Relaxed structures from a DFT study of Mn on Sn's site in SnO2 (P42/mnm)

They can include metastable forms and reference structures, such as a clean host or a free molecule. Learned potentials proposed many of the starting structures, and made any amorphous part.

A periodic cell (MnO80Sn39, charge +1, net moment 4 μB), relaxed in HSE06:
120
Lattice="9.5091 -4.7546 -6.3757 -4.7546 -9.5091 6.3757 -9.5091 4.7546 -6.3757" pbc="T T T"
O 0.888 -0.861 -11.298
O 1.424 -3.26 -9.584
O -1.459 -1.454 -9.58
Sn -0.003 0 -9.615
O -3.264 1.426 -9.585
O -3.837 -5.691 -7.961
O -0.929 -3.831 -7.968
O 3.823 -3.831 -7.981
Sn -2.375 -2.364 -7.956
Sn 2.363 -2.365 -7.975
O -3.833 -0.916 -7.97
O 0.909 -0.913 -7.994
O -5.676 0.937 -7.977
Mn -4.648 -9.402 -6.376
O -3.343 -8.104 -6.376
O -1.477 -6.233 -6.376
O 3.301 -6.209 -6.376
Sn -0.005 -4.756 -6.376
Sn -4.754 -4.75 -6.376
Sn 4.728 -4.738 -6.376
O -3.298 -3.294 -6.376
O 1.448 -3.292 -6.376
O 6.193 -3.299 -6.376
O -6.217 -1.448 -6.376
O -1.449 -1.446 -6.376
Sn -4.766 0.012 -6.376
O -8.049 1.446 -6.376
O -3.292 1.449 -6.376
O -5.619 -8.62 -4.923
O -0.922 -8.59 -4.788
O 3.849 -8.583 -4.782
Sn -7.119 -7.145 -4.801
Sn -2.38 -7.141 -4.776
Sn 2.377 -7.131 -4.78
O -3.837 -5.691 -4.79
O 0.919 -5.669 -4.781
O 5.705 -5.667 -4.804
O -5.678 -3.837 -4.781
O -0.929 -3.831 -4.783
O 3.823 -3.83 -4.771
Sn -7.131 -2.377 -4.781
Sn -2.375 -2.364 -4.795
Sn 2.363 -2.365 -4.777
O -8.593 -0.915 -4.773
O -3.833 -0.916 -4.782
O 0.909 -0.913 -4.758
O -5.676 0.936 -4.775
Sn -7.142 2.398 -4.799
Sn 7.088 -7.166 -4.729
O -1.486 -10.942 -3.202
Sn 0.001 -9.511 -3.187
Sn 4.745 -9.527 -3.18
O -3.306 -8.057 -3.196
O 1.459 -8.053 -3.189
O 6.199 -8.064 -3.155
O -6.19 -6.246 -3.202
O -1.462 -6.201 -3.185
O 3.307 -6.21 -3.191
Sn -9.508 -4.756 -3.189
Sn -4.764 -4.773 -3.196
Sn -0.005 -4.744 -3.188
Sn 4.756 -4.75 -3.186
O -8.05 -3.299 -3.186
O -3.31 -3.31 -3.22
O 1.424 -3.26 -3.168
O -6.202 -1.456 -3.184
O -1.459 -1.454 -3.171
O -10.972 -1.447 -3.191
Sn -9.514 0.01 -3.188
Sn -4.753 0.005 -3.19
O -3.264 1.427 -3.166
Sn -0.003 0 -3.137
Sn 2.39 -11.899 -1.575
O 0.92 -10.444 -1.599
O -5.672 -8.597 -1.619
O -0.921 -8.589 -1.594
O 3.831 -8.591 -1.595
Sn -7.128 -7.146 -1.598
Sn -2.374 -7.136 -1.593
Sn 2.378 -7.132 -1.595
O -8.577 -5.682 -1.602
O -3.817 -5.66 -1.592
O 0.916 -5.669 -1.603
O -10.431 -3.836 -1.588
O -5.66 -3.829 -1.594
O -0.92 -3.793 -1.572
Sn -11.889 -2.386 -1.6
Sn -7.132 -2.376 -1.595
Sn -2.422 -2.412 -1.647
Sn 2.367 -2.357 -1.577
O -8.591 -0.915 -1.595
O -3.805 -0.912 -1.572
O 0.888 -0.862 -1.454
O -1.466 -10.962 0
O 3.284 -10.944 0
Sn -4.751 -9.501 0
Sn 0.006 -9.518 0
O -3.302 -8.047 0
O 1.452 -8.048 0
O -10.94 -6.219 0
O -6.202 -6.224 0
O -1.456 -6.205 0
Sn -9.494 -4.76 0
Sn -4.758 -4.762 0
Sn 0.009 -4.768 0
O -8.045 -3.3 0
O -3.267 -3.26 0
O -1.343 -1.337 0
O 0.919 -10.444 1.599
O -5.672 -8.597 1.619
O -0.921 -8.589 1.594
Sn -7.128 -7.146 1.598
Sn -2.374 -7.136 1.593
O -8.577 -5.682 1.602
O -3.817 -5.66 1.592
O -0.92 -3.793 1.572
O -1.486 -10.942 3.202
O -3.306 -8.057 3.196
O -6.19 -6.246 3.201
O -5.618 -8.62 4.923

A periodic cell (MnO80Sn39, net moment 3 μB), relaxed in HSE06:
120
Lattice="9.5091 -4.7546 -6.3757 -4.7546 -9.5091 6.3757 -9.5091 4.7546 -6.3757" pbc="T T T"
O 0.879 -0.881 -11.277
O 1.424 -3.277 -9.578
O -1.447 -1.443 -9.564
Sn 0 0.001 -9.612
O -3.266 1.439 -9.576
O -3.831 -5.68 -7.965
O -0.936 -3.839 -7.967
O 3.82 -3.827 -7.976
Sn -2.383 -2.37 -7.971
Sn 2.359 -2.375 -7.974
O -3.837 -0.913 -7.967
O 0.912 -0.917 -7.989
O -5.679 0.94 -7.978
O -3.376 -8.131 -6.376
O -1.483 -6.248 -6.376
O 3.297 -6.207 -6.376
Sn -0.019 -4.767 -6.376
Sn -4.753 -4.749 -6.376
Sn 4.745 -4.742 -6.376
O -3.301 -3.293 -6.376
O 1.437 -3.299 -6.376
O 6.19 -3.281 -6.376
O -1.457 -1.453 -6.376
O -6.217 -1.445 -6.376
Sn -4.765 0.021 -6.376
Sn 0 0.001 -6.376
O -8.042 1.431 -6.376
O -3.287 1.459 -6.376
O -5.633 -8.627 -4.901
O -0.926 -8.603 -4.787
O 3.841 -8.586 -4.783
Sn -7.106 -7.151 -4.797
Sn -2.411 -7.174 -4.794
Sn 2.377 -7.131 -4.781
Sn 7.166 -7.089 -4.794
O -3.831 -5.68 -4.787
O 0.914 -5.676 -4.783
O 5.681 -5.66 -4.787
O -5.665 -3.824 -4.777
O -0.936 -3.839 -4.785
O 3.82 -3.826 -4.776
Sn -7.132 -2.377 -4.781
Sn -2.383 -2.37 -4.78
Sn 2.359 -2.375 -4.778
O -8.598 -0.93 -4.777
O -3.837 -0.913 -4.784
O 0.912 -0.917 -4.763
O -5.679 0.94 -4.774
Sn -7.158 2.397 -4.797
O -1.488 -10.947 -3.2
Sn 0.001 -9.516 -3.187
Sn 4.773 -9.501 -3.188
O -3.307 -8.065 -3.189
O 1.458 -8.057 -3.19
O 6.223 -8.035 -3.202
O -6.178 -6.231 -3.203
O -1.468 -6.227 -3.202
O 3.297 -6.205 -3.19
Sn -9.508 -4.762 -3.189
Sn -0.018 -4.761 -3.188
Sn -4.736 -4.747 -3.188
Sn 4.754 -4.746 -3.187
O -8.051 -3.303 -3.186
O -3.286 -3.281 -3.174
O 1.424 -3.277 -3.173
O -10.977 -1.473 -3.174
O -6.212 -1.451 -3.186
O -1.447 -1.443 -3.187
Sn -9.527 -0.007 -3.188
Sn -4.755 0.008 -3.189
O -3.266 1.439 -3.176
Sn 0 0 -3.139
Sn 2.404 -11.905 -1.579
O 0.925 -10.448 -1.602
O -5.667 -8.591 -1.613
O -0.917 -8.595 -1.592
O 3.844 -8.578 -1.599
Sn -7.113 -7.133 -1.598
Sn -2.371 -7.138 -1.596
Sn 2.377 -7.131 -1.595
O -8.575 -5.681 -1.6
O -3.818 -5.669 -1.591
O 0.911 -5.684 -1.599
O -10.435 -3.848 -1.589
O -5.668 -3.832 -1.593
O -0.923 -3.828 -1.589
Sn -11.92 -2.419 -1.582
Sn -7.132 -2.377 -1.595
Sn 2.351 -2.357 -1.579
Sn -2.343 -2.334 -1.582
O -8.595 -0.922 -1.593
O -3.828 -0.905 -1.589
O 0.879 -0.881 -1.475
O -1.468 -10.966 0
O 3.287 -10.939 0
Sn 0.01 -9.529 0
O -3.298 -8.055 0
O 1.463 -8.063 0
O -10.944 -6.227 0
O -6.192 -6.209 0
O -1.454 -6.215 0
Sn -9.5 -4.766 0
Sn -0.001 -4.759 0
Sn -4.735 -4.741 0
O -8.051 -3.301 0
O -3.271 -3.26 0
O -1.379 -1.377 0
Mn 0 0.001 0
O 0.925 -10.448 1.601
O -5.667 -8.591 1.613
O -0.917 -8.595 1.591
Sn -7.113 -7.133 1.598
Sn -2.371 -7.138 1.595
O -8.574 -5.682 1.6
O -3.818 -5.669 1.591
O -0.923 -3.828 1.589
O -1.488 -10.947 3.2
O -3.307 -8.065 3.188
O -6.178 -6.231 3.202
O -5.633 -8.627 4.901

A periodic cell (MnO80Sn39, charge -1, net moment 4 μB), relaxed in HSE06:
120
Lattice="9.5091 -4.7546 -6.3757 -4.7546 -9.5091 6.3757 -9.5091 4.7546 -6.3757" pbc="T T T"
O 0.948 -0.951 -11.123
O -1.466 -1.446 -9.557
Sn 0.022 -0.021 -9.606
O -3.275 1.442 -9.579
O 1.465 -3.329 -9.543
O -3.831 -5.668 -7.976
O -0.929 -3.831 -7.967
O 3.824 -3.836 -7.962
Sn -2.386 -2.371 -7.975
Sn 2.37 -2.38 -7.96
O -3.847 -0.914 -7.968
O 0.923 -0.926 -7.964
O -5.692 0.945 -7.977
O -3.313 -8.072 -6.377
O -1.455 -6.218 -6.375
O 3.298 -6.208 -6.376
Sn -4.754 -4.757 -6.38
Sn -0.012 -4.759 -6.373
Sn 4.756 -4.746 -6.373
O -3.303 -3.294 -6.377
O 1.443 -3.298 -6.363
O 6.192 -3.283 -6.382
O -1.462 -1.453 -6.377
O -6.218 -1.447 -6.378
Sn -4.772 0.023 -6.381
Sn 0 0 -6.376
O -8.044 1.434 -6.369
O -3.295 1.459 -6.389
O -5.626 -8.633 -4.869
O -0.914 -8.597 -4.778
O 3.836 -8.581 -4.79
Sn -7.086 -7.172 -4.806
Sn -2.401 -7.165 -4.8
Sn 2.377 -7.131 -4.783
Sn 7.156 -7.1 -4.799
O -3.826 -5.668 -4.785
O 0.924 -5.67 -4.777
O 5.665 -5.667 -4.778
O -5.667 -3.823 -4.781
O -0.931 -3.833 -4.781
O 3.816 -3.826 -4.777
Sn -7.13 -2.377 -4.782
Sn -2.386 -2.37 -4.779
Sn 2.357 -2.368 -4.768
O -8.596 -0.934 -4.778
O -3.844 -0.914 -4.789
O 0.908 -0.911 -4.762
O -5.692 0.926 -4.781
Sn -7.152 2.392 -4.767
O -1.431 -10.985 -3.167
Sn 0.006 -9.521 -3.186
Sn 4.762 -9.5 -3.195
O -3.3 -8.051 -3.181
O 1.458 -8.056 -3.189
O 6.213 -8.041 -3.203
O -6.183 -6.229 -3.207
O -1.459 -6.222 -3.201
O 3.294 -6.205 -3.188
Sn -9.499 -4.768 -3.191
Sn -4.74 -4.75 -3.19
Sn -0.014 -4.758 -3.186
Sn 4.744 -4.74 -3.186
O -8.048 -3.303 -3.188
O -3.295 -3.286 -3.175
O 1.428 -3.279 -3.17
O -10.968 -1.467 -3.173
O -6.213 -1.452 -3.187
O -1.455 -1.457 -3.195
Sn -9.517 -0.008 -3.181
Sn -4.761 0.013 -3.19
O -3.323 1.477 -3.21
Sn 2.398 -11.9 -1.609
O 0.937 -10.435 -1.595
O -5.662 -8.597 -1.614
O -0.91 -8.595 -1.587
O 3.841 -8.574 -1.598
Sn -7.112 -7.14 -1.608
Sn -2.368 -7.138 -1.597
Sn 2.375 -7.132 -1.595
O -8.57 -5.683 -1.6
O -3.823 -5.675 -1.595
O 0.913 -5.685 -1.595
O -10.419 -3.842 -1.598
O -5.679 -3.839 -1.599
O -0.928 -3.841 -1.591
Sn -11.911 -2.408 -1.577
Sn -7.131 -2.378 -1.594
Sn -2.354 -2.343 -1.577
Sn 2.331 -2.336 -1.571
O -8.591 -0.927 -1.586
O -3.84 -0.911 -1.598
O 0.871 -0.875 -1.507
O -1.459 -10.967 0.012
O 3.29 -10.942 -0.007
Sn 0.017 -9.531 0.005
O -3.292 -8.055 0.001
O 1.464 -8.061 0.001
O -10.947 -6.226 0.006
O -6.198 -6.21 -0.013
O -1.451 -6.214 0.001
Sn -9.51 -4.762 -0.003
Sn -0.001 -4.752 0.004
Sn -4.742 -4.749 -0.004
O -8.053 -3.3 0
O -3.3 -3.29 -0.001
O -1.441 -1.436 0.001
Mn 0 0 0
O 0.938 -10.453 1.601
O -5.678 -8.582 1.588
O -0.907 -8.594 1.592
Sn -7.125 -7.128 1.584
Sn -2.368 -7.137 1.598
O -8.578 -5.672 1.585
O -3.826 -5.677 1.591
O -0.924 -3.84 1.6
O -1.479 -10.95 3.202
Sn -4.776 -9.487 3.23
O -3.289 -8.062 3.181
O -6.219 -6.179 3.167
O -5.702 -8.557 4.746

A periodic cell (MnO80Sn39, charge -1, net moment 4 μB), relaxed in HSE06:
120
Lattice="9.5091 -4.7546 -6.3757 -4.7546 -9.5091 6.3757 -9.5091 4.7546 -6.3757" pbc="T T T"
O 0.897 -0.901 -11.231
O 1.441 -3.286 -9.571
O -1.464 -1.449 -9.57
Sn 0 0 -9.621
O -3.289 1.446 -9.571
O -3.821 -5.656 -7.972
O -0.92 -3.818 -7.974
O 3.816 -3.824 -7.97
Sn -2.381 -2.365 -7.977
Sn 2.366 -2.365 -7.976
O -3.845 -0.912 -7.966
O 0.914 -0.915 -7.987
O -5.69 0.94 -7.974
O -3.251 -8.015 -6.375
O -1.419 -6.183 -6.375
O 3.295 -6.209 -6.375
Sn -4.746 -4.753 -6.375
Sn 0.004 -4.74 -6.375
Sn 4.749 -4.748 -6.375
O -3.298 -3.286 -6.375
O 1.448 -3.282 -6.375
O 6.188 -3.285 -6.375
O -6.216 -1.448 -6.375
O -1.459 -1.448 -6.375
Sn -4.772 0.021 -6.375
Sn 0 0 -6.375
O -8.046 1.432 -6.375
O -3.293 1.451 -6.375
O -5.651 -8.609 -4.857
O -0.894 -8.59 -4.776
O 3.818 -8.602 -4.777
Sn -7.097 -7.163 -4.794
Sn -2.375 -7.142 -4.803
Sn 2.377 -7.132 -4.78
Sn 7.129 -7.121 -4.803
O -3.821 -5.656 -4.778
O 0.936 -5.661 -4.777
O 5.648 -5.673 -4.776
O -5.672 -3.825 -4.782
O -0.92 -3.818 -4.777
O 3.816 -3.824 -4.781
Sn -7.132 -2.377 -4.782
Sn -2.381 -2.365 -4.774
Sn 2.366 -2.365 -4.775
O -8.592 -0.929 -4.782
O -3.844 -0.912 -4.785
O 0.914 -0.915 -4.763
O -5.689 0.94 -4.777
Sn -7.167 2.409 -4.793
O -1.466 -10.955 -3.194
Sn 0.011 -9.52 -3.186
Sn 4.76 -9.508 -3.187
O -3.291 -8.059 -3.194
O 1.46 -8.056 -3.185
O 6.206 -8.043 -3.197
O -6.196 -6.223 -3.196
O -1.452 -6.22 -3.197
O 3.294 -6.207 -3.185
Sn -9.498 -4.766 -3.189
Sn -4.749 -4.753 -3.188
Sn -0.006 -4.755 -3.187
Sn 4.743 -4.743 -3.186
O -8.049 -3.301 -3.19
O -3.303 -3.288 -3.178
O 1.44 -3.285 -3.179
O -10.962 -1.466 -3.178
O -6.215 -1.452 -3.19
O -1.464 -1.449 -3.18
Sn -9.516 -0.001 -3.188
Sn -4.766 0.012 -3.189
O -3.289 1.447 -3.18
Sn -0.001 0.001 -3.129
Sn 2.412 -11.917 -1.582
O 0.934 -10.448 -1.598
O -5.669 -8.593 -1.611
O -0.911 -8.596 -1.59
O 3.837 -8.579 -1.593
Sn -7.121 -7.143 -1.6
Sn -2.374 -7.143 -1.601
Sn 2.377 -7.131 -1.593
O -8.571 -5.685 -1.594
O -3.836 -5.69 -1.598
O 0.917 -5.684 -1.593
O -0.934 -3.852 -1.597
O -10.403 -3.835 -1.599
O -5.691 -3.847 -1.598
Sn -11.885 -2.387 -1.572
Sn -7.132 -2.377 -1.595
Sn -2.38 -2.367 -1.572
Sn 2.342 -2.345 -1.581
O -8.573 -0.907 -1.598
O -3.862 -0.919 -1.599
O 0.896 -0.899 -1.518
O -1.463 -10.959 0
O 3.291 -10.941 0
Sn 0.017 -9.529 0
O -3.296 -8.061 0.001
O 1.461 -8.06 0
O -10.943 -6.223 0
O -6.203 -6.226 0
O -1.457 -6.223 0
Sn -9.504 -4.76 0
Sn -4.759 -4.768 0.001
Sn -0.01 -4.755 0
O -8.05 -3.299 0
O -3.336 -3.325 0
O -1.504 -1.493 0
Mn 0 0 0
O 0.934 -10.449 1.599
O -5.669 -8.593 1.612
O -0.911 -8.596 1.591
Sn -7.122 -7.143 1.601
Sn -2.374 -7.143 1.602
O -8.571 -5.685 1.595
O -3.836 -5.69 1.599
O -0.935 -3.852 1.598
O -1.467 -10.954 3.196
O -3.291 -8.059 3.196
O -6.196 -6.223 3.196
O -5.652 -8.608 4.856

A periodic cell (MnO80Sn39, charge +1, net moment 4 μB), relaxed in DD-r2SCAN (24.3% exact exchange):
120
Lattice="9.4416 -4.7208 -6.343 -4.7208 -9.4416 6.343 -9.4416 4.7208 -6.343" pbc="T T T"
O 0.887 -0.858 -11.238
Sn -0.003 -0.002 -9.566
O 1.412 -3.239 -9.535
O -1.448 -1.445 -9.533
O -3.243 1.412 -9.536
O 0.904 -0.91 -7.953
O -3.808 -5.655 -7.92
O -0.924 -3.803 -7.928
O 3.793 -3.803 -7.94
Sn -2.357 -2.348 -7.914
Sn 2.347 -2.35 -7.934
O -3.804 -0.913 -7.928
O -5.639 0.93 -7.936
Mn -4.61 -9.332 -6.343
O -3.316 -8.046 -6.343
O -1.462 -6.186 -6.343
O 3.279 -6.166 -6.343
Sn -4.72 -4.718 -6.343
Sn -0.005 -4.724 -6.343
Sn 4.693 -4.705 -6.343
O -3.277 -3.274 -6.343
O 1.436 -3.272 -6.343
O 6.149 -3.281 -6.343
O -6.172 -1.438 -6.343
O -1.436 -1.435 -6.343
Sn -4.734 0.01 -6.343
O -7.996 1.433 -6.343
O -3.271 1.434 -6.343
O -5.58 -8.555 -4.896
O -0.916 -8.528 -4.762
O 3.819 -8.523 -4.757
Sn -7.067 -7.097 -4.777
Sn 2.359 -7.082 -4.755
O -3.808 -5.655 -4.766
O 0.914 -5.632 -4.755
O 5.666 -5.631 -4.78
O -5.641 -3.81 -4.756
O -0.924 -3.802 -4.758
Sn -7.081 -2.362 -4.756
Sn -2.357 -2.348 -4.771
Sn 2.347 -2.35 -4.752
O -3.804 -0.913 -4.757
Sn -7.092 2.381 -4.774
Sn -2.36 -7.09 -4.749
Sn 7.03 -7.124 -4.701
O 3.793 -3.803 -4.746
O -8.53 -0.912 -4.748
O 0.904 -0.91 -4.733
O -5.639 0.93 -4.75
O -1.473 -10.865 -3.185
Sn 4.709 -9.463 -3.163
Sn 0.002 -9.446 -3.17
O -3.283 -8.003 -3.179
O 1.446 -8 -3.173
O -6.146 -6.203 -3.185
O -1.449 -6.155 -3.167
O 3.286 -6.167 -3.175
Sn -9.44 -4.725 -3.172
Sn -4.732 -4.743 -3.18
Sn -0.004 -4.711 -3.171
Sn 4.722 -4.718 -3.169
O -7.995 -3.279 -3.17
O -3.291 -3.292 -3.208
O 1.412 -3.239 -3.151
O -10.891 -1.435 -3.176
O -6.156 -1.446 -3.168
O -1.449 -1.445 -3.153
Sn -9.446 0.01 -3.172
Sn -4.72 0.003 -3.173
O 6.15 -8.013 -3.135
Sn -0.003 -0.002 -3.119
O -3.243 1.412 -3.149
Sn 2.375 -11.818 -1.566
O 0.916 -10.375 -1.59
O -5.634 -8.537 -1.611
O -0.916 -8.528 -1.585
O 3.801 -8.531 -1.587
Sn -7.078 -7.098 -1.59
Sn -2.358 -7.088 -1.585
Sn 2.361 -7.083 -1.587
O -8.514 -5.646 -1.593
O -3.789 -5.623 -1.585
O 0.912 -5.632 -1.595
O -10.358 -3.807 -1.58
O -5.622 -3.802 -1.586
O -0.916 -3.765 -1.562
Sn -11.802 -2.369 -1.593
Sn -7.082 -2.361 -1.587
Sn -2.412 -2.403 -1.641
Sn 2.349 -2.34 -1.568
O -8.527 -0.911 -1.587
O -3.776 -0.911 -1.563
O 0.887 -0.858 -1.447
O -1.454 -10.884 0
O 3.262 -10.866 0
Sn 0.007 -9.453 0
Sn -4.717 -9.435 0
O -3.281 -7.993 0
O 1.439 -7.994 0
O -10.86 -6.174 0
O -6.156 -6.181 0
O -1.444 -6.161 0
Sn -9.426 -4.728 0
Sn -4.725 -4.731 0
Sn 0.009 -4.736 0
O -7.99 -3.281 0
O -3.25 -3.244 0
O -1.34 -1.336 0
O 0.915 -10.375 1.591
O -5.634 -8.537 1.611
O -0.916 -8.528 1.586
Sn -7.078 -7.098 1.59
Sn -2.358 -7.088 1.585
O -8.514 -5.646 1.594
O -3.789 -5.623 1.585
O -0.916 -3.765 1.563
O -1.473 -10.864 3.186
O -3.283 -8.003 3.18
O -6.146 -6.202 3.185
O -5.58 -8.555 4.897

A periodic cell (MnO80Sn39, net moment 3 μB), relaxed in DD-r2SCAN (24.3% exact exchange):
120
Lattice="9.4416 -4.7208 -6.343 -4.7208 -9.4416 6.343 -9.4416 4.7208 -6.343" pbc="T T T"
O 0.876 -0.878 -11.217
Sn 0 0 -9.562
O 1.412 -3.256 -9.529
O -1.435 -1.431 -9.515
O -3.245 1.427 -9.526
O -3.802 -5.642 -7.923
O -0.931 -3.81 -7.926
O 3.791 -3.798 -7.935
Sn -2.366 -2.353 -7.93
Sn 2.342 -2.359 -7.932
O -3.808 -0.908 -7.926
O 0.907 -0.913 -7.947
O -5.641 0.935 -7.936
O -3.353 -8.075 -6.343
O -1.47 -6.201 -6.343
O 3.275 -6.161 -6.343
Sn -4.72 -4.715 -6.343
Sn -0.02 -4.734 -6.343
Sn 4.711 -4.709 -6.343
O -3.279 -3.272 -6.343
O 1.425 -3.278 -6.343
O 6.144 -3.26 -6.343
O -6.171 -1.434 -6.343
O -1.445 -1.441 -6.343
Sn -4.731 0.02 -6.343
Sn 0 0 -6.343
O -7.987 1.419 -6.343
O -3.265 1.446 -6.343
O -5.597 -8.563 -4.874
O -0.922 -8.54 -4.762
O 3.811 -8.524 -4.758
Sn -7.056 -7.1 -4.772
Sn -2.394 -7.122 -4.769
Sn 2.36 -7.081 -4.756
Sn 7.114 -7.04 -4.769
O -3.802 -5.642 -4.762
O 0.909 -5.638 -4.758
O 5.642 -5.622 -4.762
O -5.627 -3.795 -4.752
O -0.931 -3.81 -4.76
O 3.791 -3.798 -4.751
Sn -7.081 -2.36 -4.756
Sn -2.366 -2.353 -4.756
Sn 2.342 -2.359 -4.753
O -8.536 -0.926 -4.752
O -3.808 -0.908 -4.759
Sn -7.107 2.379 -4.772
O 0.907 -0.913 -4.738
O -5.641 0.934 -4.749
O -1.475 -10.868 -3.183
Sn 0 -9.449 -3.171
Sn 4.738 -9.435 -3.172
O -3.286 -8.01 -3.172
O 1.445 -8.002 -3.173
O 6.176 -7.981 -3.185
O -6.133 -6.185 -3.186
O -1.456 -6.181 -3.185
O 3.275 -6.16 -3.173
Sn -9.441 -4.728 -3.172
Sn -4.703 -4.714 -3.171
Sn -0.018 -4.727 -3.172
Sn 4.72 -4.713 -3.171
O -7.996 -3.281 -3.169
O -3.265 -3.26 -3.158
O 1.412 -3.256 -3.157
O -10.897 -1.46 -3.158
O -6.166 -1.439 -3.169
O -1.435 -1.431 -3.171
Sn -9.459 -0.007 -3.171
Sn -4.721 0.008 -3.172
O -3.246 1.427 -3.159
Sn 0 0 -3.123
Sn 2.386 -11.821 -1.571
O 0.92 -10.376 -1.593
O -5.628 -8.529 -1.604
O -0.913 -8.533 -1.583
O 3.815 -8.516 -1.591
Sn -7.063 -7.083 -1.589
Sn -2.355 -7.088 -1.587
Sn 2.36 -7.081 -1.586
O -8.512 -5.643 -1.592
O -3.79 -5.631 -1.583
O 0.906 -5.646 -1.591
O -10.364 -3.819 -1.58
O -5.631 -3.803 -1.584
O -0.919 -3.799 -1.58
Sn -11.835 -2.402 -1.573
Sn -7.081 -2.36 -1.586
Sn -2.327 -2.319 -1.573
Sn 2.335 -2.341 -1.571
O -8.532 -0.917 -1.584
O -3.799 -0.901 -1.58
O 0.876 -0.878 -1.468
O -1.456 -10.887 0
O 3.266 -10.86 0
Sn 0.01 -9.461 0
O -3.276 -8 0
O 1.45 -8.008 0
O -10.865 -6.181 0
O -6.146 -6.163 0
O -1.442 -6.17 0
Sn -9.432 -4.733 0
Sn -4.701 -4.708 0
Sn -0.002 -4.726 0
O -7.996 -3.28 0
O -3.251 -3.24 0
O -1.369 -1.367 0
Mn 0 0 0
O 0.92 -10.376 1.594
O -5.628 -8.529 1.605
O -0.913 -8.533 1.583
Sn -7.063 -7.083 1.59
Sn -2.355 -7.088 1.587
O -8.512 -5.643 1.592
O -3.79 -5.631 1.583
O -0.919 -3.799 1.581
O -1.476 -10.868 3.184
O -3.286 -8.01 3.172
O -6.133 -6.185 3.186
O -5.597 -8.563 4.875

A periodic cell (MnO80Sn39, charge -1, net moment 4 μB), relaxed in DD-r2SCAN (24.3% exact exchange):
120
Lattice="9.4416 -4.7208 -6.343 -4.7208 -9.4416 6.343 -9.4416 4.7208 -6.343" pbc="T T T"
O 0.947 -0.951 -11.046
Sn 0.018 -0.018 -9.552
O 1.454 -3.313 -9.492
O -1.454 -1.434 -9.503
O -3.258 1.434 -9.525
O -3.805 -5.634 -7.935
O -0.927 -3.806 -7.924
O 3.795 -3.81 -7.92
Sn -2.371 -2.355 -7.932
Sn 2.352 -2.366 -7.918
O -3.82 -0.91 -7.926
O 0.918 -0.922 -7.92
O -5.655 0.939 -7.935
O -3.275 1.449 -6.354
O -3.31 -8.033 -6.344
O -1.454 -6.182 -6.342
O 3.278 -6.162 -6.343
Sn -4.722 -4.724 -6.347
Sn -0.017 -4.731 -6.34
Sn 4.723 -4.712 -6.34
O -3.283 -3.275 -6.344
O 1.429 -3.282 -6.331
O 6.147 -3.261 -6.348
O -6.173 -1.435 -6.344
O -1.452 -1.443 -6.344
Sn -4.738 0.023 -6.347
Sn 0 0 -6.343
O -7.989 1.422 -6.336
O -5.595 -8.564 -4.826
O -0.916 -8.536 -4.753
O 3.811 -8.514 -4.766
Sn -7.037 -7.12 -4.777
Sn -2.392 -7.12 -4.772
Sn 2.359 -7.08 -4.758
Sn 7.113 -7.043 -4.772
O -3.8 -5.633 -4.76
O 0.915 -5.636 -4.754
O 5.632 -5.626 -4.753
O -5.628 -3.793 -4.755
O -0.93 -3.808 -4.758
O 3.788 -3.799 -4.752
Sn -7.08 -2.36 -4.756
Sn -2.371 -2.355 -4.755
O -8.535 -0.93 -4.753
O -3.816 -0.91 -4.764
O -5.654 0.919 -4.756
Sn 2.34 -2.355 -4.745
O 0.904 -0.909 -4.741
Sn -7.099 2.372 -4.741
Sn 0.005 -9.454 -3.169
Sn 4.729 -9.432 -3.179
O -3.28 -7.994 -3.159
O 1.446 -8.001 -3.173
O 6.169 -7.985 -3.187
O -6.14 -6.177 -3.186
O -1.449 -6.177 -3.186
O 3.272 -6.159 -3.172
Sn -9.433 -4.735 -3.174
Sn -4.706 -4.716 -3.172
Sn -0.015 -4.725 -3.17
Sn 4.711 -4.706 -3.168
O -7.993 -3.282 -3.17
O -3.272 -3.264 -3.157
O 1.418 -3.264 -3.156
O -10.891 -1.456 -3.155
O -6.167 -1.44 -3.169
O -1.441 -1.447 -3.183
Sn -9.451 -0.009 -3.164
Sn -4.727 0.013 -3.173
O -3.306 1.469 -3.195
O -1.416 -10.91 -3.147
Sn 2.378 -11.813 -1.601
O 0.933 -10.36 -1.586
O -5.626 -8.532 -1.601
O -0.906 -8.531 -1.579
O 3.813 -8.511 -1.59
Sn -7.062 -7.086 -1.597
Sn -2.351 -7.086 -1.587
Sn 2.358 -7.081 -1.586
O -8.509 -5.642 -1.59
O -3.791 -5.633 -1.585
O 0.906 -5.648 -1.587
O -10.354 -3.815 -1.589
O -5.637 -3.805 -1.588
O -0.922 -3.808 -1.582
Sn -11.834 -2.398 -1.57
Sn -7.081 -2.361 -1.584
Sn -2.33 -2.321 -1.57
Sn 2.316 -2.321 -1.565
O -8.533 -0.927 -1.576
O -3.806 -0.905 -1.589
O 0.873 -0.877 -1.516
O -1.446 -10.89 0.012
O 3.267 -10.863 -0.006
Sn 0.017 -9.464 0.005
O -3.27 -7.998 0.001
O 1.452 -8.006 0.002
O -10.869 -6.18 0.006
O -6.151 -6.159 -0.011
O -1.438 -6.166 0.002
Sn -9.445 -4.728 -0.002
Sn -4.704 -4.71 -0.003
Sn 0.001 -4.717 0.004
O -7.999 -3.279 0
O -3.268 -3.259 0
O -1.412 -1.408 0.001
Mn 0 0 0
O 0.934 -10.38 1.593
O -5.639 -8.519 1.578
O -0.902 -8.531 1.583
Sn -7.073 -7.075 1.576
Sn -2.35 -7.085 1.589
O -8.516 -5.631 1.577
O -3.794 -5.635 1.582
O -0.917 -3.807 1.592
O -6.176 -6.128 3.149
O -1.463 -10.875 3.183
Sn -4.74 -9.423 3.21
O -3.268 -8.007 3.16
O -5.668 -8.49 4.704
